Relaxed surfaces of B10Ti4Nb2S2Sn (P-6m2)

Miller indices refer to the conventional cell with roughly a = 3.1 Å, c = 25.1 Å. A slab's termination, or an adsorbate's site, needn't be the most stable one. Unless it was free, the lattice is the bulk crystal's, which may come from another functional.

A (0001) slab (10 B, 2 Nb, 2 S, 1 Sn and 4 Ti atoms), relaxed in r2SCAN with the first 13 atoms held:
19
Lattice="3.0952 0 0 -1.5476 2.6805 0 0 0 36.993" pbc="T T F"
Ti 0 0 12.279
B 1.548 0.894 13.892
B 0 1.787 13.88
Ti 0 0 15.472
B 1.548 0.894 17.068
B 0 1.787 17.068
Ti 0 0 18.665
B 1.548 0.894 20.245
B 0 1.787 20.257
Ti 0 0 21.858
B 1.548 0.894 23.398
B 0 1.787 23.425
Nb 0 0 25.084
S 0 1.787 7.389
Nb 0 0 9.056
B 1.548 0.894 10.719
B 0 1.787 10.723
S 0 1.787 26.75
Sn 0 1.787 29.701

A (10-13) slab (40 B, 8 Nb, 8 S, 4 Sn and 16 Ti atoms), relaxed in r2SCAN with the first 31 atoms held:
76
Lattice="3.0952 0 0 1.5476 26.3273 0 0 0 26.1834" pbc="T T F"
B 1.548 4.663 11.129
Ti 3.095 19.311 11.136
S 3.095 8.124 11.301
Ti 3.095 2.923 11.509
B 1.548 17.546 11.508
B 1.548 24.144 11.748
B 1.548 1.126 11.871
Ti 3.095 22.351 12.111
Sn 3.095 10.844 12.174
B 3.095 17.298 12.367
Nb 3.095 5.995 12.495
B 1.548 20.562 12.476
B 3.095 0.841 12.718
Nb 1.548 15.42 12.703
B 1.548 4.142 12.839
S 3.095 13.563 13.046
Ti 3.095 25.391 13.087
B 3.095 20.3 13.33
B 1.548 23.598 13.45
B 3.095 3.844 13.682
Ti 1.548 18.492 13.689
S 1.548 7.305 13.854
Ti 1.548 2.104 14.062
B 3.095 16.727 14.061
B 3.095 23.325 14.301
B 3.095 0.307 14.424
Sn 1.548 10.025 14.726
Ti 1.548 21.532 14.664
B 1.548 16.479 14.92
Nb 1.548 5.176 15.047
B 3.095 19.743 15.028
Nb 3.095 7.265 7.406
B 1.548 5.626 7.781
S 1.548 8.894 8.338
B 3.095 5.255 8.425
B 1.548 25.085 8.676
Ti 1.548 3.625 9.058
B 3.095 24.887 9.138
B 3.095 18.298 9.223
B 3.095 1.957 9.435
Sn 1.548 11.724 9.398
B 1.548 18.109 9.717
Ti 1.548 23.029 9.668
Nb 1.548 6.813 9.874
B 3.095 21.406 10.022
B 1.548 1.626 10.138
Nb 3.095 16.3 10.235
B 3.095 4.919 10.275
S 1.548 14.424 10.263
Ti 1.548 26.207 10.581
B 1.548 21.076 10.755
B 3.095 24.382 10.895
B 1.548 0.068 15.259
Nb 3.095 14.631 15.36
B 3.095 3.369 15.464
Ti 1.548 24.582 15.563
B 1.548 19.513 15.849
S 1.548 12.815 16.036
B 3.095 22.82 15.981
B 1.548 2.995 16.172
Ti 3.095 17.703 16.173
Ti 3.095 1.334 16.509
B 1.548 15.997 16.633
S 3.095 6.193 16.672
B 1.548 22.562 16.825
B 3.095 25.914 17.008
Ti 3.095 20.76 17.099
Sn 3.095 8.65 17.278
B 3.095 15.776 17.493
B 1.548 19.061 17.604
B 1.548 25.526 17.679
Ti 3.095 23.92 17.977
Nb 1.548 14.053 18.093
B 3.095 18.704 18.282
Ti 1.548 17.103 18.625
S 3.095 12.831 19.427

A (10-12) slab (40 B, 8 Nb, 8 S, 4 Sn and 16 Ti atoms), relaxed in r2SCAN with the first 34 atoms held:
76
Lattice="3.0952 0 0 0 25.6359 0 0 0 26.5439" pbc="T T F"
S 0 8.717 11.233
B 1.548 21.21 11.163
Ti 0 0.44 11.29
B 1.548 5.256 11.406
B 0 17.951 11.38
Sn 0 11.51 11.83
B 1.548 24.328 11.83
Nb 1.548 16.116 11.901
Ti 0 3.562 11.958
B 0 21.035 12.04
S 0 14.303 12.427
B 1.548 1.81 12.497
Nb 0 6.717 12.633
Ti 1.548 19.271 12.576
B 0 24.141 12.704
B 0 17.552 13.122
B 1.548 4.908 13.159
Ti 1.548 22.393 13.244
B 0 1.612 13.368
B 0 20.65 13.785
S 1.548 8.156 13.854
Ti 1.548 25.515 13.911
B 0 4.695 14.028
B 1.548 17.391 14.001
Sn 1.548 10.949 14.451
Nb 0 15.556 14.523
B 0 23.767 14.451
Ti 1.548 3.002 14.579
B 1.548 20.474 14.661
S 1.548 13.742 15.049
B 0 1.249 15.118
Ti 0 18.71 15.197
Nb 1.548 6.157 15.254
B 1.548 23.581 15.325
Nb 0 7.484 7.441
B 1.548 5.889 7.977
S 1.548 9.196 8.209
B 0 18.621 8.161
B 0 5.585 8.655
B 1.548 18.461 8.667
Sn 1.548 12.092 8.95
B 0 21.718 8.868
Ti 1.548 4.026 9.447
Nb 0 16.74 9.365
B 1.548 21.585 9.402
B 0 24.789 9.509
S 1.548 14.877 9.569
Nb 1.548 7.275 9.943
B 0 2.412 9.98
Ti 0 19.813 9.995
B 1.548 24.722 10.05
B 0 5.43 10.531
B 1.548 18.108 10.531
B 1.548 2.138 10.711
Ti 0 22.94 10.695
B 1.548 16.984 15.744
B 0 4.399 15.85
Ti 0 21.85 15.839
B 1.548 1.094 15.974
B 1.548 20.107 16.383
Ti 0 24.957 16.459
B 1.548 4.094 16.59
B 0 16.815 16.63
S 0 7.34 16.763
B 1.548 23.248 17.041
Ti 0 2.477 17.093
Nb 1.548 14.992 17.141
Sn 0 9.853 17.179
B 0 19.924 17.26
Ti 1.548 18.228 17.632
B 1.548 0.784 17.768
B 0 23.053 17.908
Ti 1.548 21.349 18.289
S 0 13.67 18.375
B 0 0.464 18.473
Ti 1.548 24.528 18.93

A (10-11) slab (40 B, 8 Nb, 8 S, 4 Sn and 16 Ti atoms), relaxed in r2SCAN with the first 32 atoms held:
76
Lattice="3.0952 0 0 1.5476 25.212 0 0 0 25.7378" pbc="T T F"
B 3.095 24.547 10.731
B 1.548 18.158 10.947
B 1.548 2.505 11.07
B 1.548 21.293 11.282
B 1.548 5.655 11.407
B 1.548 24.452 11.62
Nb 3.095 16.387 11.656
S 1.548 8.959 11.76
B 3.095 2.399 11.957
Ti 3.095 19.595 11.999
Sn 1.548 11.799 12.064
B 3.095 5.534 12.293
Ti 3.095 22.77 12.338
S 1.548 14.638 12.367
Ti 1.548 0.732 12.678
B 1.548 17.942 12.721
Ti 1.548 3.907 13.017
B 1.548 21.092 13.057
Nb 1.548 7.115 13.36
B 1.548 24.262 13.396
B 3.095 17.873 13.612
B 3.095 2.22 13.735
B 3.095 21.008 13.947
B 3.095 5.37 14.072
Nb 1.548 16.102 14.321
B 3.095 24.167 14.285
S 3.095 8.674 14.425
B 1.548 2.114 14.623
Sn 3.095 11.514 14.729
Ti 1.548 19.31 14.664
B 1.548 5.249 14.958
Ti 1.548 22.485 15.004
B 1.548 18.504 7.678
Nb 1.548 7.41 8.114
B 1.548 21.628 8.059
B 3.095 18.389 8.201
B 1.548 24.812 8.403
B 3.095 21.575 8.608
B 3.095 2.744 8.743
S 3.095 9.178 8.725
B 3.095 5.859 8.789
B 3.095 24.744 8.942
Nb 1.548 16.751 9.065
Sn 3.095 12.09 9.156
B 1.548 2.72 9.281
Ti 1.548 19.868 9.38
B 1.548 5.7 9.545
S 3.095 14.921 9.467
Ti 1.548 23.05 9.743
Ti 3.095 1.006 10.09
B 3.095 18.225 10.085
Ti 3.095 4.212 10.418
B 3.095 21.376 10.411
Nb 3.095 7.42 10.626
Ti 3.095 0.442 15.309
S 3.095 14.438 15.323
B 3.095 17.67 15.374
Ti 3.095 3.596 15.625
B 3.095 20.817 15.71
B 3.095 23.988 16.029
Nb 3.095 6.808 16.095
B 1.548 17.605 16.265
B 1.548 1.942 16.36
B 1.548 20.737 16.599
B 1.548 5.106 16.787
B 1.548 23.89 16.92
Nb 3.095 15.994 17.147
Ti 3.095 19.081 17.135
B 3.095 1.822 17.241
S 1.548 8.151 17.448
Sn 1.548 10.694 17.542
Ti 3.095 22.251 17.487
B 3.095 4.874 17.557
Ti 1.548 0.178 17.808
Ti 1.548 3.35 18.139
S 1.548 14.979 18.64

A (10-10) slab (40 B, 8 Nb, 8 S, 4 Sn and 16 Ti atoms), relaxed in r2SCAN with the first 30 atoms held:
76
Lattice="3.0952 0 0 0 25.0691 0 0 0 25.5021" pbc="T T F"
B 1.548 0 10.964
B 1.548 3.177 10.964
B 1.548 6.33 10.964
B 1.548 18.739 10.964
B 1.548 21.892 10.964
Ti 0 1.596 11.858
Ti 0 4.789 11.858
Nb 0 8.015 11.858
Nb 0 17.054 11.858
Ti 0 20.28 11.858
Ti 0 23.473 11.858
B 1.548 0 12.751
B 1.548 3.188 12.751
B 1.548 6.356 12.751
S 1.548 9.678 12.751
Sn 1.548 12.535 12.751
S 1.548 15.391 12.751
B 1.548 18.713 12.751
B 1.548 21.881 12.751
B 0 0 13.645
B 0 3.177 13.645
B 0 6.33 13.645
B 0 18.739 13.645
B 0 21.892 13.645
Ti 1.548 1.596 14.538
Ti 1.548 4.789 14.538
Nb 1.548 8.015 14.538
Nb 1.548 17.054 14.538
Ti 1.548 20.28 14.538
Ti 1.548 23.473 14.538
B 1.548 0 7.737
B 1.548 3.178 7.727
B 1.548 6.322 7.676
B 1.548 18.747 7.676
B 1.548 21.891 7.727
B 0 6.383 8.206
B 0 18.686 8.206
B 0 0 8.281
B 0 3.177 8.279
B 0 21.892 8.279
Ti 1.548 4.792 9.226
Nb 1.548 7.919 9.238
Nb 1.548 17.15 9.238
Ti 1.548 20.277 9.226
Ti 1.548 1.595 9.258
Ti 1.548 23.474 9.258
S 0 9.686 9.847
S 0 15.383 9.847
Sn 0 12.535 9.866
B 0 0 10.092
B 0 3.187 10.09
B 0 6.35 10.099
B 0 18.72 10.099
B 0 21.883 10.09
B 0 0 15.4
B 0 3.183 15.418
B 0 6.348 15.422
B 0 18.722 15.422
B 0 21.886 15.418
S 0 9.581 15.69
S 0 15.488 15.69
Sn 0 12.535 16.117
B 1.548 0 16.298
B 1.548 3.17 16.31
B 1.548 6.324 16.317
B 1.548 18.745 16.317
B 1.548 21.899 16.31
Ti 0 1.568 17.038
Ti 0 4.758 17.024
Ti 0 20.312 17.024
Ti 0 23.501 17.038
Nb 0 7.862 17.333
Nb 0 17.207 17.333
Sn 1.548 12.535 18.84
S 1.548 8.845 18.865
S 1.548 16.224 18.865
